Relaxed structures from a DFT study of these cases:
- C on Si's site in CoSi2 (Fm-3m)
- interstitial C in CoSi2 (Fm-3m)
- C on Co's site in CoSi2 (Fm-3m)

They can include metastable forms and reference structures, such as a clean host or a free molecule. Learned potentials proposed many of the starting structures, and made any amorphous part.

A periodic cell (CCo64Si127), relaxed in r2SCAN:
192
Lattice="0 10.632 10.632 10.632 0 10.632 10.632 10.632 0" pbc="T T T"
Co 5.296 5.296 0.002
Co 8.032 8.032 0.018
Co 2.497 2.497 0.135
Co 0.573 0.573 0.573
Si 3.967 3.967 1.323
Si 6.653 6.653 1.314
Si 9.369 9.369 1.343
C 1.649 1.649 1.649
Co 2.497 0.135 2.497
Co 0.135 2.497 2.497
Co 5.313 2.656 2.656
Co 2.656 5.313 2.656
Si 3.967 1.323 3.967
Si 1.323 3.967 3.967
Si 3.993 3.993 3.993
Si 6.643 3.987 3.987
Si 3.987 6.643 3.987
Si 6.643 6.643 3.978
Si 9.299 6.64 3.989
Si 6.64 9.299 3.989
Si 9.29 9.29 3.989
Si 11.963 9.31 3.976
Si 9.31 11.963 3.976
Si 11.971 11.971 4.051
Co 5.296 0.002 5.296
Co 2.656 2.656 5.313
Co 0.002 5.296 5.296
Co 5.32 5.32 5.32
Co 7.97 7.97 5.317
Co 13.29 7.997 5.297
Co 10.63 10.63 5.302
Co 7.997 13.29 5.297
Si 3.987 3.987 6.643
Si 6.643 3.978 6.643
Si 9.299 3.989 6.64
Si 3.978 6.643 6.643
Si 6.645 6.645 6.645
Si 9.307 6.645 6.645
Si 11.973 6.645 6.645
Si 3.989 9.299 6.64
Si 6.645 9.307 6.645
Si 9.3 9.3 6.643
Si 11.957 9.302 6.646
Si 14.624 9.299 6.649
Si 6.645 11.973 6.645
Si 9.302 11.957 6.646
Si 14.615 11.962 6.648
Si 9.299 14.624 6.649
Si 11.962 14.615 6.648
Si 6.653 1.314 6.653
Si 1.314 6.653 6.653
Si 11.959 11.959 6.659
Co 8.032 0.018 8.032
Co 7.97 5.317 7.97
Co 13.29 5.297 7.997
Co 0.018 8.032 8.032
Co 5.317 7.97 7.97
Co 10.633 7.974 7.974
Co 7.974 10.633 7.974
Co 13.29 10.627 7.971
Co 5.297 13.29 7.997
Co 10.627 13.29 7.971
Co 15.944 13.284 7.971
Co 13.284 15.944 7.971
Si 6.64 3.989 9.299
Si 9.29 3.989 9.29
Si 11.963 3.976 9.31
Si 3.989 6.64 9.299
Si 6.645 6.645 9.307
Si 9.3 6.643 9.3
Si 11.957 6.646 9.302
Si 14.624 6.649 9.299
Si 3.989 9.29 9.29
Si 6.643 9.3 9.3
Si 9.302 9.302 9.302
Si 11.961 9.303 9.303
Si 14.617 9.3 9.3
Si 17.268 9.304 9.304
Si 3.976 11.963 9.31
Si 6.646 11.957 9.302
Si 9.303 11.961 9.303
Si 11.96 11.96 9.299
Si 14.614 11.96 9.302
Si 17.261 11.968 9.299
Si 6.649 14.624 9.299
Si 9.3 14.617 9.3
Si 11.96 14.614 9.302
Si 14.618 14.618 9.301
Si 9.304 17.268 9.304
Si 11.968 17.261 9.299
Si 9.369 1.343 9.369
Si 1.343 9.369 9.369
Co 10.63 5.302 10.63
Co 7.974 7.974 10.633
Co 13.29 7.971 10.627
Co 5.302 10.63 10.63
Co 10.632 10.632 10.632
Co 15.948 10.63 10.63
Co 7.971 13.29 10.627
Co 13.287 13.287 10.632
Co 18.6 13.279 10.628
Co 10.63 15.948 10.63
Co 15.947 15.947 10.635
Co 13.279 18.6 10.628
Si 9.31 3.976 11.963
Si 11.971 4.051 11.971
Si 6.645 6.645 11.973
Si 9.302 6.646 11.957
Si 14.615 6.648 11.962
Si 11.959 6.659 11.959
Si 3.976 9.31 11.963
Si 6.646 9.302 11.957
Si 9.303 9.303 11.961
Si 11.96 9.299 11.96
Si 14.614 9.302 11.96
Si 17.261 9.299 11.968
Si 4.051 11.971 11.971
Si 6.659 11.959 11.959
Si 9.299 11.96 11.96
Si 11.959 11.959 11.959
Si 14.615 11.964 11.964
Si 17.241 11.965 11.965
Si 19.823 11.975 11.975
Si 6.648 14.615 11.962
Si 9.302 14.614 11.96
Si 11.964 14.615 11.964
Si 14.616 14.616 11.961
Si 17.274 14.621 11.958
Si 11.965 17.241 11.965
Si 9.299 17.261 11.968
Si 14.621 17.274 11.958
Si 11.975 19.823 11.975
Co 7.997 5.297 13.29
Co 5.297 7.997 13.29
Co 10.627 7.971 13.29
Co 15.944 7.971 13.284
Co 7.971 10.627 13.29
Co 13.287 10.632 13.287
Co 18.6 10.628 13.279
Co 10.632 13.287 13.287
Co 15.949 13.297 13.297
Co 7.971 15.944 13.284
Co 13.297 15.949 13.297
Co 10.628 18.6 13.279
Si 9.299 6.649 14.624
Si 11.962 6.648 14.615
Si 6.649 9.299 14.624
Si 9.3 9.3 14.617
Si 11.96 9.302 14.614
Si 14.618 9.301 14.618
Si 6.648 11.962 14.615
Si 9.302 11.96 14.614
Si 11.964 11.964 14.615
Si 14.616 11.961 14.616
Si 17.274 11.958 14.621
Si 9.301 14.618 14.618
Si 11.961 14.616 14.616
Si 14.622 14.622 14.622
Si 17.28 14.624 14.624
Si 19.98 14.573 14.573
Si 11.958 17.274 14.621
Si 14.624 17.28 14.624
Si 17.281 17.281 14.609
Si 14.573 19.98 14.573
Co 13.284 7.971 15.944
Co 10.63 10.63 15.948
Co 15.947 10.635 15.947
Co 7.971 13.284 15.944
Co 13.297 13.297 15.949
Co 10.635 15.947 15.947
Co 15.951 15.951 15.951
Co 18.609 18.609 15.961
Si 11.965 11.965 17.241
Si 9.304 9.304 17.268
Si 11.968 9.299 17.261
Si 9.299 11.968 17.261
Si 14.621 11.958 17.274
Si 11.958 14.621 17.274
Si 14.624 14.624 17.28
Si 17.281 14.609 17.281
Si 14.609 17.281 17.281
Si 17.278 17.278 17.278
Si 19.963 17.288 17.288
Si 17.288 19.963 17.288
Co 13.279 10.628 18.6
Co 10.628 13.279 18.6
Co 18.609 15.961 18.609
Co 15.961 18.609 18.609
Si 11.975 11.975 19.823
Si 19.925 19.925 19.925
Si 14.573 14.573 19.98
Si 17.288 17.288 19.963
